Relaxed point defects in Dy2Ge2O7 (Fd-3m)

Each is one defect in a periodic cell, named by the atoms that it adds and removes. Nearby atoms may have rearranged, and its site needn't be the most stable one. Unless it was free, the lattice is the bulk crystal's, which may come from another functional.

Ge in place of one O atom (Dy16Ge17O55, charge +5, atomic moments summing to 0.7 μB), loosely relaxed in r2SCAN:
88
Lattice="0 9.9095 0 -9.9095 0 0 0 0 9.9095" pbc="T T T"
Dy -2.489 2.527 0.018
Ge -4.932 4.991 0.007
Dy -0.107 4.96 0.013
Ge -7.292 0.236 0.278
O -6.202 3.813 0.849
O -1.281 8.635 0.768
O -8.631 9.152 1.106
O -0.768 1.211 1.214
O -8.662 3.227 1.24
O -3.72 4.228 1.245
O -8.704 6.162 1.233
O -1.721 6.168 1.236
O -5.731 6.313 1.199
O -3.706 8.163 1.23
O -3.746 1.261 1.264
O -1.245 3.698 1.7
O -6.199 9.092 1.655
Dy -2.487 0.019 2.525
Ge -0.029 2.462 2.462
Dy -7.455 4.994 2.549
Ge -2.461 4.952 2.48
Ge -4.879 7.391 2.493
Dy -0.061 7.356 2.502
Dy -4.812 2.586 2.578
Ge -7.426 9.874 2.826
O -8.661 1.235 3.231
O -3.708 6.174 3.26
O -1.244 1.702 3.695
O -9.162 3.694 3.692
O -6.182 3.742 3.742
O -3.213 3.716 3.707
O -1.231 5.709 3.698
O -6.211 6.723 3.667
O -8.246 8.608 3.746
O -4.231 8.697 3.69
O -1.258 8.65 3.703
O -6.187 0.853 3.804
O -3.72 1.257 4.229
O -8.671 6.167 4.192
Ge -2.455 2.487 4.938
Ge -0.009 4.942 4.934
Ge -4.925 0.009 4.991
Dy -0.098 0.014 4.957
Dy -7.453 2.549 4.994
Dy -4.942 4.987 4.96
Ge -7.44 7.369 4.956
Dy -2.475 7.421 4.961
O -1.226 3.703 5.7
O -6.207 8.663 5.699
O -8.7 1.235 6.175
O -1.722 1.243 6.165
O -3.692 3.283 6.157
O -8.668 4.196 6.16
O -6.64 6.183 6.178
O -0.79 6.175 6.173
O -3.766 6.251 6.242
O -8.675 8.138 6.172
O -3.734 9.136 6.199
O -5.729 1.206 6.324
O -1.239 8.668 6.623
O -6.207 3.667 6.72
Dy -7.509 9.761 7.205
Dy -0.072 2.512 7.343
Ge -4.846 2.512 7.353
Ge -7.439 4.959 7.362
Dy -2.47 4.979 7.414
Dy -4.968 7.441 7.438
Ge -0.042 7.402 7.398
Ge -2.455 9.903 7.361
O -8.679 6.169 8.138
O -3.709 1.238 8.158
O -1.274 0.774 8.631
O -8.244 3.735 8.593
O -1.266 3.707 8.645
O -9.224 8.643 8.628
O -3.17 8.606 8.601
O -4.242 3.683 8.693
O -6.205 5.697 8.652
O -1.239 6.629 8.665
O -6.4 8.921 8.933
O -3.734 6.197 9.129
O -8.61 1.112 9.206
O -6.203 1.602 9.249
Dy -7.503 7.189 9.768
Dy -4.537 9.799 9.8
Ge -0.177 9.845 9.845
Ge -7.444 2.829 9.875
Ge -2.458 7.364 9.899

Ge in place of one O atom (Dy16Ge17O55, charge -1, atomic moments summing to 0.7 μB), loosely relaxed in r2SCAN:
88
Lattice="0 9.9095 0 -9.9095 0 0 0 0 9.9095" pbc="T T T"
Dy -2.436 2.524 0.016
Dy -7.396 7.591 0.124
O -1.38 8.702 0.725
O -6.201 3.795 0.773
Ge -6.781 0.821 0.894
O -3.672 1.239 1.187
O -0.748 1.259 1.236
O -3.719 4.189 1.231
O -8.653 6.219 1.224
O -5.688 6.172 1.232
O -1.726 6.195 1.232
O -3.784 8.179 1.174
O -8.779 3.406 1.272
O -8.905 9.007 1.266
O -1.294 3.713 1.725
O -6.384 8.405 1.975
Dy -4.89 2.482 2.472
Ge -0.036 2.504 2.503
Dy -7.43 4.988 2.481
Ge -2.492 4.955 2.472
Ge -4.974 7.398 2.492
Dy -0.043 7.411 2.461
Dy -2.497 9.901 2.471
Ge -7.549 9.849 2.741
O -3.708 6.197 3.226
O -8.791 1.269 3.415
O -1.314 1.732 3.678
O -9.176 3.734 3.732
O -6.206 3.671 3.676
O -3.269 3.726 3.709
O -1.263 5.706 3.718
O -4.186 8.665 3.691
O -1.252 8.675 3.713
O -6.216 0.762 3.815
O -6.175 6.578 3.797
O -8.312 8.637 3.836
O -3.731 1.24 4.176
O -8.687 6.19 4.2
Ge -2.491 2.48 4.93
Dy -4.974 4.921 4.926
Dy -2.485 7.42 4.935
Dy -7.437 2.469 4.974
Ge -0.012 4.954 4.957
Ge -7.438 7.399 4.995
Ge -4.956 9.896 4.96
Dy -0.02 9.89 5.007
O -1.263 3.718 5.695
O -6.177 8.632 5.697
O -3.705 6.146 6.143
O -3.688 9.131 6.139
O -8.65 1.213 6.215
O -5.688 1.231 6.174
O -1.695 1.234 6.156
O -3.709 3.243 6.169
O -8.689 4.19 6.2
O -6.683 6.177 6.203
O -0.766 6.189 6.191
O -8.649 8.172 6.234
O -6.194 3.747 6.62
O -1.207 8.658 6.638
Ge -4.947 2.497 7.38
Dy -0.028 2.454 7.408
Dy -2.473 4.947 7.413
Ge -7.44 4.974 7.421
Dy -5.006 7.347 7.373
Ge -9.881 7.42 7.435
Ge -2.444 9.882 7.357
Dy -7.418 0.077 7.567
O -3.658 1.249 8.081
O -8.671 6.189 8.189
O -6.171 1.795 8.529
O -3.177 8.533 8.504
O -8.252 3.77 8.641
O -6.181 5.691 8.645
O -6.098 8.614 8.615
O -1.338 0.724 8.679
O -4.167 3.71 8.654
O -1.216 3.735 8.656
O -1.226 6.657 8.666
O -9.162 8.66 8.677
O -8.868 1.253 9.005
O -3.701 6.156 9.124
Dy -4.592 9.859 9.611
Ge -7.54 2.688 9.903
Ge -4.955 4.957 9.894
Dy 0 5.03 9.88
Ge -2.497 7.399 9.882
Ge -0.067 9.888 9.889

Ge in place of one Dy atom (Dy15Ge17O56, charge +1), loosely relaxed in r2SCAN:
88
Lattice="0 9.9095 0 -9.9095 0 0 0 0 9.9095" pbc="T T T"
Ge -7.44 2.468 0.018
Ge -4.957 4.953 0.018
Ge -0.004 9.905 0.006
O -6.192 3.716 0.815
O -1.244 8.665 0.76
O -1.706 6.198 1.211
O -3.711 8.201 1.212
O -0.763 1.235 1.251
O -6.679 1.254 1.281
O -3.745 1.253 1.261
O -8.653 3.231 1.281
O -3.705 4.192 1.263
O -8.656 6.165 1.263
O -5.717 6.203 1.265
O -8.674 9.146 1.25
O -1.224 3.697 1.715
O -6.212 8.684 1.715
Ge -2.4 4.948 2.42
Ge -4.962 7.508 2.423
Ge -7.446 0.014 2.498
Dy -2.464 0.015 2.472
Dy -4.991 2.449 2.487
Ge -9.894 2.462 2.497
Dy -7.456 4.921 2.489
Dy -9.895 7.446 2.473
O -3.685 6.223 3.137
O -8.7 1.209 3.261
O -6.198 0.811 3.734
O -1.28 1.763 3.711
O -9.098 3.71 3.735
O -1.218 5.717 3.693
O -8.148 8.629 3.711
O -4.191 8.691 3.693
O -1.241 8.669 3.745
O -3.3 3.88 3.805
O -6.031 6.608 3.806
O -5.913 3.993 3.918
O -3.726 1.271 4.193
O -8.637 6.183 4.194
Ge -4.675 5.228 4.337
Dy -9.872 0.036 4.96
Ge -4.961 0.001 4.959
Ge -2.501 2.464 5.011
Ge -9.908 4.948 4.959
Ge -7.444 7.409 5.011
Dy -2.435 7.477 5.024
Dy -7.315 2.595 5.086
O -1.248 3.712 5.707
O -6.197 8.661 5.707
O -3.966 5.942 5.82
O -5.705 1.216 6.219
O -1.695 1.201 6.188
O -8.618 1.293 6.181
O -8.694 4.205 6.22
O -0.802 6.194 6.177
O -8.71 8.215 6.188
O -3.715 9.108 6.177
O -3.664 3.144 6.293
O -6.771 6.249 6.299
O -1.261 8.649 6.678
O -6.281 3.63 6.801
Dy -7.435 -0.001 7.442
Dy -0.002 2.473 7.444
Dy -2.588 4.866 7.355
Dy -5.044 7.32 7.353
Ge -0.013 7.427 7.443
Ge -2.483 9.897 7.443
Ge -4.969 2.466 7.463
Ge -7.445 4.941 7.466
O -3.725 1.206 8.222
O -8.706 6.184 8.224
O -1.294 3.741 8.63
O -1.261 6.663 8.649
O -6.169 8.615 8.629
O -1.241 0.76 8.676
O -6.191 1.677 8.719
O -8.233 3.717 8.72
O -4.211 3.697 8.708
O -6.213 5.698 8.709
O -9.149 8.667 8.677
O -3.246 8.651 8.651
O -3.732 6.178 9.094
O -8.675 1.233 9.161
Dy -2.485 2.462 9.899
Dy -0.013 4.974 9.868
Dy -7.447 7.425 9.899
Ge -2.48 7.43 9.869
Dy -4.934 9.895 9.866

Ge in place of one Dy atom (Dy15Ge17O56, charge +2, atomic moments summing to 0.9 μB), loosely relaxed in r2SCAN:
88
Lattice="0 9.9095 0 -9.9095 0 0 0 0 9.9095" pbc="T T T"
Ge -7.444 2.466 0.028
Dy -2.472 2.462 0
Ge -4.957 4.952 0.02
Dy -7.447 7.437 0
Ge -0.005 9.904 0.008
O -6.194 3.716 0.812
O -1.245 8.664 0.757
O -1.708 6.197 1.211
O -3.712 8.201 1.211
O -0.759 1.236 1.251
O -6.671 1.253 1.273
O -3.746 1.254 1.262
O -8.656 3.239 1.273
O -3.706 4.191 1.267
O -8.655 6.164 1.262
O -5.718 6.203 1.266
O -8.673 9.15 1.251
O -1.226 3.698 1.719
O -6.212 8.683 1.719
Ge -2.401 4.95 2.422
Ge -4.96 7.508 2.422
Ge -7.442 0.014 2.49
Dy -2.461 0.008 2.466
Ge -9.895 2.467 2.49
Dy -4.984 2.458 2.486
Dy -7.45 4.925 2.486
Dy -9.902 7.449 2.467
O -3.687 6.223 3.14
O -8.68 1.23 3.259
O -6.198 0.809 3.734
O -1.269 1.757 3.712
O -9.099 3.711 3.734
O -1.219 5.718 3.695
O -8.153 8.64 3.712
O -4.192 8.69 3.695
O -1.243 8.667 3.744
O -3.299 3.877 3.811
O -6.033 6.61 3.811
O -5.918 3.991 3.94
O -3.725 1.274 4.192
O -8.635 6.184 4.192
Ge -4.677 5.231 4.334
Dy -9.877 0.032 4.944
Ge -4.959 0.002 4.957
Ge -2.494 2.466 4.99
Dy -7.356 2.553 5.016
Ge -9.908 4.95 4.956
Ge -7.443 7.415 4.99
Dy -2.438 7.471 5.008
O -1.251 3.709 5.708
O -6.199 8.658 5.708
O -3.975 5.934 5.826
O -5.71 1.227 6.222
O -1.713 1.211 6.194
O -8.621 1.288 6.177
O -8.682 4.199 6.222
O -0.799 6.193 6.18
O -8.698 8.196 6.194
O -3.716 9.11 6.18
O -3.679 3.14 6.292
O -6.77 6.23 6.292
O -1.251 8.658 6.668
O -6.262 3.647 6.811
Dy -0.01 2.465 7.448
Dy -2.566 4.897 7.374
Dy -5.013 7.343 7.373
Ge -0.019 7.429 7.446
Dy -7.444 9.899 7.448
Ge -2.48 9.891 7.446
Ge -4.945 2.431 7.487
Ge -7.479 4.964 7.488
O -3.718 1.198 8.232
O -8.712 6.191 8.233
O -1.291 3.74 8.63
O -1.268 6.661 8.644
O -6.168 8.618 8.63
O -3.248 8.642 8.644
O -1.24 0.757 8.673
O -6.203 1.692 8.707
O -8.218 3.707 8.707
O -4.212 3.692 8.704
O -6.218 5.698 8.704
O -9.152 8.669 8.673
O -3.734 6.175 9.098
O -8.675 1.235 9.16
Dy -0.03 4.978 9.881
Ge -2.479 7.431 9.873
Dy -4.93 9.879 9.881
